Relaxed structures from a DFT study of an adlayer of atomic Br on Si-terminated TaSi2(10-12)

They can include metastable forms and reference structures, such as a clean host or a free molecule. Learned potentials proposed many of the starting structures, and made any amorphous part.

A slab (Br10Si60Ta27), relaxed in rev-vdW-DF2 with the first 45 atoms held:
97
Lattice="14.3049 0 0 -4.6427 10.6756 0 0 0 25" pbc="T T F"
Si 10.787 1.638 6
Si 6.519 2.264 6.038
Si -0.298 5.197 6
Si 9.74 5.822 6.038
Si 2.923 8.755 6
Si -1.344 9.381 6.038
Si 13.721 0.529 6.488
Si 2.636 4.087 6.488
Si 5.857 7.646 6.488
Ta 8.317 0.564 6.88
Si 4.068 1.101 6.86
Ta 11.538 4.123 6.88
Si 7.289 4.66 6.86
Ta 0.454 7.681 6.88
Si 10.509 8.218 6.86
Ta 0.257 3.004 7.31
Ta 3.478 6.563 7.31
Ta 6.698 10.121 7.31
Ta 1.67 0.107 7.74
Ta 4.891 3.665 7.74
Ta 8.112 7.224 7.74
Si 9.069 3.049 7.759
Si -2.015 6.607 7.759
Si 1.205 10.166 7.759
Si 12.182 1.921 8.132
Si 1.098 5.48 8.132
Si 4.319 9.038 8.132
Si 6.761 2.045 8.581
Si 2.493 2.671 8.62
Si 9.981 5.604 8.581
Si 5.714 6.229 8.62
Si -1.103 9.162 8.581
Si 8.935 9.788 8.62
Si 9.695 0.936 9.069
Si -1.389 4.494 9.069
Si 1.831 8.053 9.069
Si 0.042 1.508 9.442
Si 3.263 5.067 9.442
Si 6.483 8.625 9.442
Ta 4.291 0.971 9.461
Ta 7.512 4.53 9.461
Ta 10.733 8.088 9.461
Ta 10.536 3.411 9.891
Ta -0.548 6.97 9.891
Ta 2.672 10.528 9.891
Ta 11.955 0.518 10.28
Si 5.072 3.454 10.329
Ta 0.866 4.081 10.272
Si 8.281 7.011 10.314
Ta 4.082 7.644 10.274
Si -2.816 10.556 10.316
Si 8.181 2.318 10.694
Si 11.404 5.875 10.693
Si 0.311 9.434 10.694
Si 12.781 3.07 11.131
Si 1.686 6.647 11.137
Si 4.917 10.195 11.13
Si 2.644 2.433 11.22
Si 5.841 5.976 11.212
Si 9.089 9.574 11.32
Si 5.67 1.348 11.771
Si 8.897 4.892 11.761
Si -2.197 8.458 11.751
Ta 0.263 1.403 11.981
Ta 3.45 4.975 11.979
Ta 6.685 8.509 11.981
Si 10.412 1.862 12.159
Si -0.685 5.43 12.192
Si 2.553 8.977 12.179
Ta 3.304 0.239 12.393
Ta 9.75 7.33 12.413
Ta 6.527 3.798 12.493
Ta 7.95 0.821 12.799
Ta 11.179 4.367 12.801
Ta 0.075 7.942 12.814
Si 12.215 0.354 12.923
Si 1.118 3.915 12.884
Si 4.336 7.45 12.908
Si 4.133 2.792 13.1
Si 7.38 6.321 13.124
Si -3.689 9.871 13.287
Si 8.854 3.11 13.511
Si -2.28 6.696 13.523
Si 0.98 10.235 13.496
Si -1.146 2.905 13.726
Si 2 6.399 13.731
Si 5.235 9.957 13.723
Br 3.258 1.58 14.893
Br 8.691 7.05 14.975
Br 6.092 4.407 15.063
Br 6.805 0.487 15.298
Br 10.107 3.868 15.318
Br -1.061 7.581 15.312
Br -3.966 9.973 15.559
Br 2.386 5.916 15.931
Br 5.609 9.488 15.931
Br -0.736 2.711 15.966

A slab (Br10Si60Ta27), relaxed in rev-vdW-DF2 with the first 45 atoms held:
97
Lattice="14.3049 0 0 -4.6427 10.6756 0 0 0 25" pbc="T T F"
Si 10.787 1.638 6
Si 6.519 2.264 6.038
Si -0.298 5.197 6
Si 9.74 5.822 6.038
Si 2.923 8.755 6
Si -1.344 9.381 6.038
Si 13.721 0.529 6.488
Si 2.636 4.087 6.488
Si 5.857 7.646 6.488
Ta 8.317 0.564 6.88
Si 4.068 1.101 6.86
Ta 11.538 4.123 6.88
Si 7.289 4.66 6.86
Ta 0.454 7.681 6.88
Si 10.509 8.218 6.86
Ta 0.257 3.004 7.31
Ta 3.478 6.563 7.31
Ta 6.698 10.121 7.31
Ta 1.67 0.107 7.74
Ta 4.891 3.665 7.74
Ta 8.112 7.224 7.74
Si 9.069 3.049 7.759
Si -2.015 6.607 7.759
Si 1.205 10.166 7.759
Si 12.182 1.921 8.132
Si 1.098 5.48 8.132
Si 4.319 9.038 8.132
Si 6.761 2.045 8.581
Si 2.493 2.671 8.62
Si 9.981 5.604 8.581
Si 5.714 6.229 8.62
Si -1.103 9.162 8.581
Si 8.935 9.788 8.62
Si 9.695 0.936 9.069
Si -1.389 4.494 9.069
Si 1.831 8.053 9.069
Si 0.042 1.508 9.442
Si 3.263 5.067 9.442
Si 6.483 8.625 9.442
Ta 4.291 0.971 9.461
Ta 7.512 4.53 9.461
Ta 10.733 8.088 9.461
Ta 10.536 3.411 9.891
Ta -0.548 6.97 9.891
Ta 2.672 10.528 9.891
Ta 4.082 7.628 10.25
Ta 11.954 0.535 10.333
Si 5.06 3.445 10.322
Ta 0.877 4.092 10.263
Si 8.275 7.004 10.328
Si -2.823 10.563 10.324
Si 8.19 2.325 10.706
Si 11.401 5.882 10.69
Si 0.314 9.442 10.697
Si 12.782 3.087 11.14
Si 1.695 6.645 11.123
Si 4.917 10.215 11.143
Si 2.652 2.434 11.23
Si 5.894 6.007 11.231
Si 9.115 9.547 11.218
Si 5.681 1.351 11.755
Si 8.894 4.914 11.766
Si -2.184 8.474 11.758
Ta 0.238 1.423 11.994
Ta 3.467 4.978 11.973
Ta 6.675 8.555 11.98
Si 10.421 1.881 12.152
Si -0.662 5.419 12.164
Si 2.565 8.981 12.171
Ta 3.31 0.245 12.419
Ta 6.537 3.808 12.422
Ta 9.774 7.35 12.423
Ta 7.944 0.819 12.814
Ta 11.184 4.4 12.81
Si 4.318 7.388 12.848
Ta 0.099 7.943 12.811
Si 1.164 3.949 12.863
Si 12.301 0.23 13.055
Si 4.173 2.805 13.119
Si 7.393 6.388 13.133
Si -3.722 9.926 13.138
Si 8.866 3.111 13.492
Si -2.211 6.693 13.495
Si 0.979 10.247 13.496
Si 2.003 6.387 13.729
Si 4.975 9.667 13.726
Si -1.012 3.09 13.776
Br 3.222 1.577 14.908
Br 6.474 5.107 14.91
Br 9.757 8.604 14.948
Br 6.758 0.532 15.313
Br 11.812 0.754 15.289
Br 10.04 4.054 15.3
Br -1.022 7.572 15.323
Br 2.464 5.911 15.913
Br 4.944 8.78 15.866
Br -0.267 3.325 15.954

A slab (Br12Si60Ta27), relaxed in rev-vdW-DF2 with the first 45 atoms held:
99
Lattice="14.3049 0 0 -4.6427 10.6756 0 0 0 25" pbc="T T F"
Si 10.787 1.638 6
Si 6.519 2.264 6.038
Si -0.298 5.197 6
Si 9.74 5.822 6.038
Si 2.923 8.755 6
Si -1.344 9.381 6.038
Si 13.721 0.529 6.488
Si 2.636 4.087 6.488
Si 5.857 7.646 6.488
Ta 8.317 0.564 6.88
Si 4.068 1.101 6.86
Ta 11.538 4.123 6.88
Si 7.289 4.66 6.86
Ta 0.454 7.681 6.88
Si 10.509 8.218 6.86
Ta 0.257 3.004 7.31
Ta 3.478 6.563 7.31
Ta 6.698 10.121 7.31
Ta 1.67 0.107 7.74
Ta 4.891 3.665 7.74
Ta 8.112 7.224 7.74
Si 9.069 3.049 7.759
Si -2.015 6.607 7.759
Si 1.205 10.166 7.759
Si 12.182 1.921 8.132
Si 1.098 5.48 8.132
Si 4.319 9.038 8.132
Si 6.761 2.045 8.581
Si 2.493 2.671 8.62
Si 9.981 5.604 8.581
Si 5.714 6.229 8.62
Si -1.103 9.162 8.581
Si 8.935 9.788 8.62
Si 9.695 0.936 9.069
Si -1.389 4.494 9.069
Si 1.831 8.053 9.069
Si 0.042 1.508 9.442
Si 3.263 5.067 9.442
Si 6.483 8.625 9.442
Ta 4.291 0.971 9.461
Ta 7.512 4.53 9.461
Ta 10.733 8.088 9.461
Ta 10.536 3.411 9.891
Ta -0.548 6.97 9.891
Ta 2.672 10.528 9.891
Ta 11.964 0.504 10.342
Si 5.095 3.483 10.341
Ta 0.865 4.084 10.277
Si 8.281 7.013 10.317
Ta 4.074 7.648 10.314
Si -2.824 10.544 10.312
Si 8.148 2.313 10.704
Si 11.411 5.886 10.703
Si 0.249 9.418 10.66
Si 12.802 3.108 11.132
Si 5.923 5.999 11.127
Si 2.687 2.456 11.193
Si 1.718 6.666 11.159
Si 4.951 10.257 11.212
Si 9.111 9.551 11.316
Si 5.678 1.417 11.74
Si 8.915 4.893 11.716
Si -2.211 8.466 11.824
Ta 0.325 1.439 11.946
Ta 3.497 5.01 12.027
Ta 6.714 8.458 11.983
Si 2.326 8.995 12.024
Si 10.311 1.882 12.063
Si -0.692 5.481 12.181
Ta 3.342 0.247 12.341
Ta 9.777 7.286 12.432
Ta 6.506 3.839 12.582
Ta 11.213 4.362 12.797
Ta 0.067 8.003 12.834
Ta 7.918 0.826 12.892
Si 1.138 3.867 12.855
Si 12.339 1.005 12.972
Si 4.368 8.716 12.991
Si 4.117 2.802 13.125
Si 7.398 6.279 13.195
Si -3.646 9.914 13.262
Si 8.858 3.153 13.487
Si 0.998 10.32 13.559
Si 1.697 6.123 13.72
Si 5.003 6.503 13.735
Si -2.204 6.684 13.719
Si -0.981 3.093 13.839
Br 7.14 9.847 14.346
Br 3.294 1.516 14.87
Br 8.817 6.901 15.007
Br 6.229 3.465 15.21
Br 8.515 0.389 15.338
Br 10.161 3.778 15.284
Br 0.519 8.966 15.441
Br -3.703 9.852 15.539
Br 1.82 5.553 15.925
Br -0.654 2.635 16.038
Br -2.019 6.57 15.999
Br 5.157 6.884 15.982

A slab (Br12Si60Ta27), relaxed in rev-vdW-DF2 with the first 45 atoms held:
99
Lattice="14.3049 0 0 -4.6427 10.6756 0 0 0 25" pbc="T T F"
Si 10.787 1.638 6
Si 6.519 2.264 6.038
Si -0.298 5.197 6
Si 9.74 5.822 6.038
Si 2.923 8.755 6
Si -1.344 9.381 6.038
Si 13.721 0.529 6.488
Si 2.636 4.087 6.488
Si 5.857 7.646 6.488
Ta 8.317 0.564 6.88
Si 4.068 1.101 6.86
Ta 11.538 4.123 6.88
Si 7.289 4.66 6.86
Ta 0.454 7.681 6.88
Si 10.509 8.218 6.86
Ta 0.257 3.004 7.31
Ta 3.478 6.563 7.31
Ta 6.698 10.121 7.31
Ta 1.67 0.107 7.74
Ta 4.891 3.665 7.74
Ta 8.112 7.224 7.74
Si 9.069 3.049 7.759
Si -2.015 6.607 7.759
Si 1.205 10.166 7.759
Si 12.182 1.921 8.132
Si 1.098 5.48 8.132
Si 4.319 9.038 8.132
Si 6.761 2.045 8.581
Si 2.493 2.671 8.62
Si 9.981 5.604 8.581
Si 5.714 6.229 8.62
Si -1.103 9.162 8.581
Si 8.935 9.788 8.62
Si 9.695 0.936 9.069
Si -1.389 4.494 9.069
Si 1.831 8.053 9.069
Si 0.042 1.508 9.442
Si 3.263 5.067 9.442
Si 6.483 8.625 9.442
Ta 4.291 0.971 9.461
Ta 7.512 4.53 9.461
Ta 10.733 8.088 9.461
Ta 10.536 3.411 9.891
Ta -0.548 6.97 9.891
Ta 2.672 10.528 9.891
Ta 11.948 0.521 10.272
Si 5.046 3.458 10.305
Ta 0.851 4.081 10.299
Si 8.263 6.994 10.317
Ta 4.088 7.616 10.343
Si -2.78 10.579 10.328
Si 8.187 2.314 10.693
Si 11.345 5.888 10.693
Si 0.27 9.42 10.691
Si 2.692 2.446 11.131
Si 4.939 10.209 11.121
Si 12.815 3.125 11.169
Si 1.697 6.654 11.233
Si 9.128 9.565 11.189
Si 5.877 6.002 11.301
Si 5.717 1.357 11.674
Si -2.232 8.464 11.745
Si 8.861 4.911 11.758
Ta 6.769 8.548 11.942
Ta 0.281 1.458 12.026
Ta 3.461 4.879 12.015
Si 10.419 1.887 12.133
Si -0.862 5.46 12.103
Si 2.437 8.956 12.058
Ta 6.508 3.746 12.418
Ta 9.746 7.355 12.395
Ta 3.319 0.243 12.481
Si 12.248 0.344 12.849
Ta 8.01 0.77 12.798
Ta 11.108 4.38 12.793
Ta -0.024 8.038 12.889
Si 4.485 8.16 12.982
Si -3.742 9.917 13.1
Si 4.158 2.654 13.203
Si 1.163 5.373 13.215
Si 7.408 6.341 13.28
Si 1.055 10.312 13.432
Si 8.792 3.101 13.489
Si 12.854 2.659 13.734
Si 1.743 3.012 13.661
Si -2.293 6.64 13.728
Si 5.508 10.236 13.838
Br 4.105 6.226 14.303
Br 9.525 8.773 14.843
Br -1.383 9.699 14.934
Br 5.63 3.325 15.016
Br 1.013 6.956 15.121
Br 6.964 0.188 15.303
Br 9.942 3.969 15.279
Br 7.317 6.356 15.578
Br 12.952 2.01 15.928
Br 2.007 3.124 15.945
Br -2.26 6.505 16.036
Br 5.801 9.837 16.058

A slab (Br12Si60Ta27), relaxed in rev-vdW-DF2 with the first 45 atoms held:
99
Lattice="14.3049 0 0 -4.6427 10.6756 0 0 0 25" pbc="T T F"
Si 10.787 1.638 6
Si 6.519 2.264 6.038
Si -0.298 5.197 6
Si 9.74 5.822 6.038
Si 2.923 8.755 6
Si -1.344 9.381 6.038
Si 13.721 0.529 6.488
Si 2.636 4.087 6.488
Si 5.857 7.646 6.488
Ta 8.317 0.564 6.88
Si 4.068 1.101 6.86
Ta 11.538 4.123 6.88
Si 7.289 4.66 6.86
Ta 0.454 7.681 6.88
Si 10.509 8.218 6.86
Ta 0.257 3.004 7.31
Ta 3.478 6.563 7.31
Ta 6.698 10.121 7.31
Ta 1.67 0.107 7.74
Ta 4.891 3.665 7.74
Ta 8.112 7.224 7.74
Si 9.069 3.049 7.759
Si -2.015 6.607 7.759
Si 1.205 10.166 7.759
Si 12.182 1.921 8.132
Si 1.098 5.48 8.132
Si 4.319 9.038 8.132
Si 6.761 2.045 8.581
Si 2.493 2.671 8.62
Si 9.981 5.604 8.581
Si 5.714 6.229 8.62
Si -1.103 9.162 8.581
Si 8.935 9.788 8.62
Si 9.695 0.936 9.069
Si -1.389 4.494 9.069
Si 1.831 8.053 9.069
Si 0.042 1.508 9.442
Si 3.263 5.067 9.442
Si 6.483 8.625 9.442
Ta 4.291 0.971 9.461
Ta 7.512 4.53 9.461
Ta 10.733 8.088 9.461
Ta 10.536 3.411 9.891
Ta -0.548 6.97 9.891
Ta 2.672 10.528 9.891
Ta 11.95 0.518 10.271
Si 5.046 3.454 10.305
Ta 0.852 4.089 10.312
Si 8.262 6.999 10.317
Ta 4.098 7.62 10.335
Si -2.77 10.573 10.348
Si 8.182 2.313 10.693
Si 11.33 5.882 10.676
Si 0.271 9.432 10.701
Si 2.69 2.428 11.132
Si 4.938 10.21 11.126
Si 12.805 3.107 11.158
Si 1.729 6.68 11.198
Si 9.14 9.565 11.202
Si 5.883 6.006 11.307
Si 5.694 1.335 11.705
Si 8.86 4.909 11.749
Si -2.207 8.464 11.832
Ta 6.766 8.549 11.945
Ta 0.271 1.444 12.03
Ta 3.485 4.884 11.984
Si 2.445 8.989 12.045
Si 10.409 1.887 12.136
Si -0.922 5.461 12.06
Ta 6.508 3.748 12.421
Ta 9.749 7.347 12.393
Ta 3.294 0.25 12.564
Si 12.233 0.339 12.85
Ta 7.991 0.773 12.801
Ta 11.106 4.383 12.79
Ta 0.085 7.939 12.861
Si 1.132 5.157 12.991
Si 4.473 8.141 12.978
Si 4.16 2.692 13.198
Si -3.751 9.93 13.159
Si 7.402 6.332 13.278
Si 8.786 3.109 13.491
Si 0.996 10.28 13.471
Si 12.844 2.655 13.734
Si 1.761 2.95 13.736
Si -2.283 6.648 13.729
Si 5.483 10.23 13.836
Br 3.948 6.259 14.312
Br 9.497 8.722 14.831
Br 5.603 3.354 15.016
Br 0.904 7.552 15.23
Br -1.75 10.442 15.171
Br 6.946 0.239 15.285
Br 9.938 3.996 15.277
Br 7.245 6.366 15.569
Br 12.948 1.999 15.926
Br 1.963 3.286 15.987
Br -2.25 6.599 16.018
Br 5.779 9.842 16.056

A slab (Br12Si60Ta27), relaxed in rev-vdW-DF2 with the first 45 atoms held:
99
Lattice="14.3049 0 0 -4.6427 10.6756 0 0 0 25" pbc="T T F"
Si 10.787 1.638 6
Si 6.519 2.264 6.038
Si -0.298 5.197 6
Si 9.74 5.822 6.038
Si 2.923 8.755 6
Si -1.344 9.381 6.038
Si 13.721 0.529 6.488
Si 2.636 4.087 6.488
Si 5.857 7.646 6.488
Ta 8.317 0.564 6.88
Si 4.068 1.101 6.86
Ta 11.538 4.123 6.88
Si 7.289 4.66 6.86
Ta 0.454 7.681 6.88
Si 10.509 8.218 6.86
Ta 0.257 3.004 7.31
Ta 3.478 6.563 7.31
Ta 6.698 10.121 7.31
Ta 1.67 0.107 7.74
Ta 4.891 3.665 7.74
Ta 8.112 7.224 7.74
Si 9.069 3.049 7.759
Si -2.015 6.607 7.759
Si 1.205 10.166 7.759
Si 12.182 1.921 8.132
Si 1.098 5.48 8.132
Si 4.319 9.038 8.132
Si 6.761 2.045 8.581
Si 2.493 2.671 8.62
Si 9.981 5.604 8.581
Si 5.714 6.229 8.62
Si -1.103 9.162 8.581
Si 8.935 9.788 8.62
Si 9.695 0.936 9.069
Si -1.389 4.494 9.069
Si 1.831 8.053 9.069
Si 0.042 1.508 9.442
Si 3.263 5.067 9.442
Si 6.483 8.625 9.442
Ta 4.291 0.971 9.461
Ta 7.512 4.53 9.461
Ta 10.733 8.088 9.461
Ta 10.536 3.411 9.891
Ta -0.548 6.97 9.891
Ta 2.672 10.528 9.891
Ta 11.956 0.501 10.348
Si 5.085 3.488 10.326
Ta 0.862 4.088 10.276
Si 8.279 7.019 10.317
Ta 4.075 7.638 10.297
Si -2.826 10.541 10.311
Si 8.144 2.302 10.693
Si 11.417 5.89 10.7
Si 0.262 9.423 10.673
Si 12.801 3.107 11.129
Si 5.924 6.01 11.13
Si 2.679 2.46 11.183
Si 1.728 6.683 11.169
Si 4.923 10.225 11.245
Si 9.097 9.541 11.307
Si 5.654 1.407 11.679
Si 8.943 4.915 11.67
Si -2.209 8.469 11.827
Ta 0.324 1.438 11.942
Ta 3.503 5.017 12.024
Ta 6.683 8.443 12.021
Si 10.314 1.85 12.071
Si 2.387 8.995 12.067
Si -0.68 5.489 12.178
Ta 3.324 0.259 12.345
Ta 9.777 7.283 12.428
Ta 6.541 3.81 12.496
Ta 11.23 4.371 12.792
Ta 0.072 8.006 12.836
Ta 7.833 0.927 12.912
Si 1.144 3.883 12.853
Si 12.35 1.008 12.975
Si 4.119 2.798 13.092
Si 7.399 6.221 13.204
Si 4.386 8.892 13.204
Si -3.654 9.908 13.257
Si 8.928 3.2 13.439
Si 0.975 10.322 13.529
Si 1.711 6.138 13.724
Si 4.996 6.513 13.674
Si -2.189 6.685 13.722
Si -0.965 3.095 13.834
Br 7.295 9.802 14.34
Br 3.186 1.583 14.856
Br 6.512 2.571 14.975
Br 8.841 6.879 15.005
Br 4.085 10.403 15.177
Br 10.174 3.754 15.301
Br 0.492 9.01 15.441
Br -3.645 9.823 15.538
Br 1.805 5.571 15.932
Br -0.645 2.62 16.034
Br -2.004 6.557 16.003
Br 5.21 6.64 15.96

A slab (Br14Si60Ta27), relaxed in rev-vdW-DF2 with the first 45 atoms held:
101
Lattice="14.3049 0 0 -4.6427 10.6756 0 0 0 25" pbc="T T F"
Si 10.787 1.638 6
Si 6.519 2.264 6.038
Si -0.298 5.197 6
Si 9.74 5.822 6.038
Si 2.923 8.755 6
Si -1.344 9.381 6.038
Si 13.721 0.529 6.488
Si 2.636 4.087 6.488
Si 5.857 7.646 6.488
Ta 8.317 0.564 6.88
Si 4.068 1.101 6.86
Ta 11.538 4.123 6.88
Si 7.289 4.66 6.86
Ta 0.454 7.681 6.88
Si 10.509 8.218 6.86
Ta 0.257 3.004 7.31
Ta 3.478 6.563 7.31
Ta 6.698 10.121 7.31
Ta 1.67 0.107 7.74
Ta 4.891 3.665 7.74
Ta 8.112 7.224 7.74
Si 9.069 3.049 7.759
Si -2.015 6.607 7.759
Si 1.205 10.166 7.759
Si 12.182 1.921 8.132
Si 1.098 5.48 8.132
Si 4.319 9.038 8.132
Si 6.761 2.045 8.581
Si 2.493 2.671 8.62
Si 9.981 5.604 8.581
Si 5.714 6.229 8.62
Si -1.103 9.162 8.581
Si 8.935 9.788 8.62
Si 9.695 0.936 9.069
Si -1.389 4.494 9.069
Si 1.831 8.053 9.069
Si 0.042 1.508 9.442
Si 3.263 5.067 9.442
Si 6.483 8.625 9.442
Ta 4.291 0.971 9.461
Ta 7.512 4.53 9.461
Ta 10.733 8.088 9.461
Ta 10.536 3.411 9.891
Ta -0.548 6.97 9.891
Ta 2.672 10.528 9.891
Ta 11.946 0.517 10.309
Si 5.054 3.437 10.305
Ta 0.852 4.068 10.302
Si 8.263 7.019 10.314
Ta 4.088 7.613 10.323
Si -2.782 10.572 10.339
Si 8.184 2.31 10.687
Si 11.349 5.883 10.679
Si 0.31 9.433 10.692
Si 2.702 2.426 11.114
Si 1.7 6.662 11.215
Si 9.154 9.585 11.221
Si 4.905 10.212 11.15
Si 12.796 3.07 11.346
Si 5.877 5.982 11.263
Si 5.712 1.331 11.694
Si 8.893 4.927 11.686
Si -2.217 8.491 11.759
Ta 6.738 8.557 11.949
Ta 0.357 1.406 12.019
Ta 3.476 4.885 11.977
Si -0.868 5.479 12.022
Si 10.364 2.011 12.155
Si 2.45 9.049 12.178
Ta 6.544 3.749 12.396
Ta 9.738 7.352 12.395
Ta 3.392 0.212 12.461
Ta 7.988 0.877 12.833
Ta 0.048 7.989 12.817
Ta 11.113 4.509 12.863
Si 4.44 7.887 12.885
Si 11.927 0.399 12.96
Si 1.146 5.261 13.128
Si 4.152 2.654 13.17
Si -3.679 9.933 13.232
Si 7.346 6.309 13.259
Si 8.779 3.264 13.593
Si 1.788 3.017 13.654
Si -2.258 6.813 13.69
Si 1.09 10.309 13.725
Si 5.26 9.956 13.814
Si 13.507 1.525 14.299
Br 4.008 6.12 14.322
Br 9.23 8.634 14.715
Br -1.551 3.678 14.895
Br 5.585 3.181 14.974
Br -2.039 10.298 15
Br 0.928 6.837 15.052
Br 9.73 4.686 15.199
Br 8.478 1.595 15.422
Br 7.008 6.392 15.552
Br 1.99 3.213 15.954
Br -2.307 6.977 16.018
Br 5.539 9.463 16.019
Br 1.206 10.148 16.013
Br 13.578 0.798 16.432

A slab (Br14Si60Ta27), relaxed in rev-vdW-DF2 with the first 45 atoms held:
101
Lattice="14.3049 0 0 -4.6427 10.6756 0 0 0 25" pbc="T T F"
Si 10.787 1.638 6
Si 6.519 2.264 6.038
Si -0.298 5.197 6
Si 9.74 5.822 6.038
Si 2.923 8.755 6
Si -1.344 9.381 6.038
Si 13.721 0.529 6.488
Si 2.636 4.087 6.488
Si 5.857 7.646 6.488
Ta 8.317 0.564 6.88
Si 4.068 1.101 6.86
Ta 11.538 4.123 6.88
Si 7.289 4.66 6.86
Ta 0.454 7.681 6.88
Si 10.509 8.218 6.86
Ta 0.257 3.004 7.31
Ta 3.478 6.563 7.31
Ta 6.698 10.121 7.31
Ta 1.67 0.107 7.74
Ta 4.891 3.665 7.74
Ta 8.112 7.224 7.74
Si 9.069 3.049 7.759
Si -2.015 6.607 7.759
Si 1.205 10.166 7.759
Si 12.182 1.921 8.132
Si 1.098 5.48 8.132
Si 4.319 9.038 8.132
Si 6.761 2.045 8.581
Si 2.493 2.671 8.62
Si 9.981 5.604 8.581
Si 5.714 6.229 8.62
Si -1.103 9.162 8.581
Si 8.935 9.788 8.62
Si 9.695 0.936 9.069
Si -1.389 4.494 9.069
Si 1.831 8.053 9.069
Si 0.042 1.508 9.442
Si 3.263 5.067 9.442
Si 6.483 8.625 9.442
Ta 4.291 0.971 9.461
Ta 7.512 4.53 9.461
Ta 10.733 8.088 9.461
Ta 10.536 3.411 9.891
Ta -0.548 6.97 9.891
Ta 2.672 10.528 9.891
Ta 11.945 0.49 10.316
Si 5.07 3.45 10.34
Ta 0.859 4.08 10.321
Si 8.269 6.999 10.306
Ta 4.083 7.642 10.3
Si -2.835 10.585 10.324
Si 8.167 2.323 10.691
Si 11.357 5.875 10.671
Si 0.27 9.442 10.672
Si 5.905 5.973 11.12
Si 1.752 6.695 11.142
Si 9.126 9.544 11.244
Si 4.939 10.22 11.191
Si 2.675 2.471 11.258
Si 12.789 3.097 11.251
Si 8.915 4.886 11.697
Si -2.185 8.497 11.72
Si 5.629 1.375 11.801
Ta 0.279 1.387 11.959
Ta 3.557 5.017 12.002
Ta 6.663 8.4 11.999
Si 2.38 9.05 12.018
Si -0.863 5.5 12.066
Si 10.317 1.897 12.168
Ta 3.322 0.226 12.385
Ta 9.752 7.325 12.417
Ta 6.604 3.755 12.46
Ta 7.924 0.866 12.801
Ta 0.104 7.96 12.789
Si 12.3 0.575 12.863
Ta 11.15 4.473 12.861
Si 1.206 4.78 12.908
Si 4.173 2.864 13.243
Si 7.377 6.182 13.162
Si 4.371 8.955 13.184
Si -3.692 9.873 13.29
Si 4.914 6.671 13.646
Si -2.301 6.83 13.585
Si 8.913 3.183 13.735
Si 0.991 10.257 13.67
Si 2.258 6.769 13.885
Si 12.342 2.551 14.059
Br 0.511 2.913 14.336
Br 7.336 9.49 14.348
Br 3.176 1.347 14.835
Br 5.811 3.331 15.026
Br 8.834 6.669 14.966
Br 4.318 10.521 15.044
Br -0.999 7.893 15.214
Br 11.658 5.068 15.501
Br -3.861 9.893 15.602
Br 5.368 6.819 15.911
Br 8.901 3.117 16.035
Br 2.029 5.945 16.034
Br 1.151 10.263 15.989
Br 12.245 1.746 16.198

A slab (Br15Si60Ta27), relaxed in rev-vdW-DF2 with the first 45 atoms held:
102
Lattice="14.3049 0 0 -4.6427 10.6756 0 0 0 25" pbc="T T F"
Si 10.787 1.638 6
Si 6.519 2.264 6.038
Si -0.298 5.197 6
Si 9.74 5.822 6.038
Si 2.923 8.755 6
Si -1.344 9.381 6.038
Si 13.721 0.529 6.488
Si 2.636 4.087 6.488
Si 5.857 7.646 6.488
Ta 8.317 0.564 6.88
Si 4.068 1.101 6.86
Ta 11.538 4.123 6.88
Si 7.289 4.66 6.86
Ta 0.454 7.681 6.88
Si 10.509 8.218 6.86
Ta 0.257 3.004 7.31
Ta 3.478 6.563 7.31
Ta 6.698 10.121 7.31
Ta 1.67 0.107 7.74
Ta 4.891 3.665 7.74
Ta 8.112 7.224 7.74
Si 9.069 3.049 7.759
Si -2.015 6.607 7.759
Si 1.205 10.166 7.759
Si 12.182 1.921 8.132
Si 1.098 5.48 8.132
Si 4.319 9.038 8.132
Si 6.761 2.045 8.581
Si 2.493 2.671 8.62
Si 9.981 5.604 8.581
Si 5.714 6.229 8.62
Si -1.103 9.162 8.581
Si 8.935 9.788 8.62
Si 9.695 0.936 9.069
Si -1.389 4.494 9.069
Si 1.831 8.053 9.069
Si 0.042 1.508 9.442
Si 3.263 5.067 9.442
Si 6.483 8.625 9.442
Ta 4.291 0.971 9.461
Ta 7.512 4.53 9.461
Ta 10.733 8.088 9.461
Ta 10.536 3.411 9.891
Ta -0.548 6.97 9.891
Ta 2.672 10.528 9.891
Ta 11.947 0.485 10.314
Si 5.07 3.451 10.341
Ta 0.863 4.085 10.336
Si 8.278 6.999 10.301
Ta 4.084 7.634 10.305
Si -2.829 10.588 10.324
Si 8.17 2.322 10.692
Si 11.335 5.876 10.662
Si 0.272 9.425 10.695
Si 5.944 5.992 11.107
Si 12.788 3.097 11.249
Si 1.779 6.729 11.239
Si 9.138 9.547 11.236
Si 4.93 10.208 11.195
Si 2.673 2.469 11.271
Si 8.912 4.891 11.681
Si -2.17 8.495 11.705
Si 5.653 1.371 11.769
Ta 0.271 1.379 11.946
Si -0.934 5.531 12.05
Ta 6.719 8.432 11.968
Si 2.396 9.05 12.03
Si 10.303 1.894 12.144
Ta 3.593 4.977 12.054
Ta 3.321 0.222 12.391
Ta 9.762 7.332 12.406
Ta 6.596 3.779 12.462
Ta 7.93 0.871 12.807
Ta 11.129 4.472 12.844
Si 12.283 0.605 12.857
Si 1.132 5.067 12.884
Ta 0.089 7.982 12.889
Si 4.411 8.878 13.147
Si 4.203 2.812 13.244
Si 7.395 6.195 13.173
Si -3.724 9.876 13.296
Si 5.075 6.646 13.59
Si -2.333 6.842 13.619
Si 8.924 3.192 13.727
Si 0.993 10.322 13.672
Si 12.33 2.574 14.085
Br 0.414 2.801 14.247
Br 7.308 9.511 14.335
Si 2.85 5.333 14.488
Br 3.108 1.346 14.812
Br 5.836 3.272 15.013
Br 8.827 6.704 14.991
Br 1.913 7.443 15.017
Br 4.297 10.503 15.034
Br -1.271 8.209 15.223
Br 11.764 5.174 15.478
Br -4.022 10.044 15.606
Br 5.268 6.788 15.942
Br 8.907 3.188 16.03
Br 1.102 10.501 16.017
Br 12.143 1.802 16.229
Br 2.53 4.38 16.498
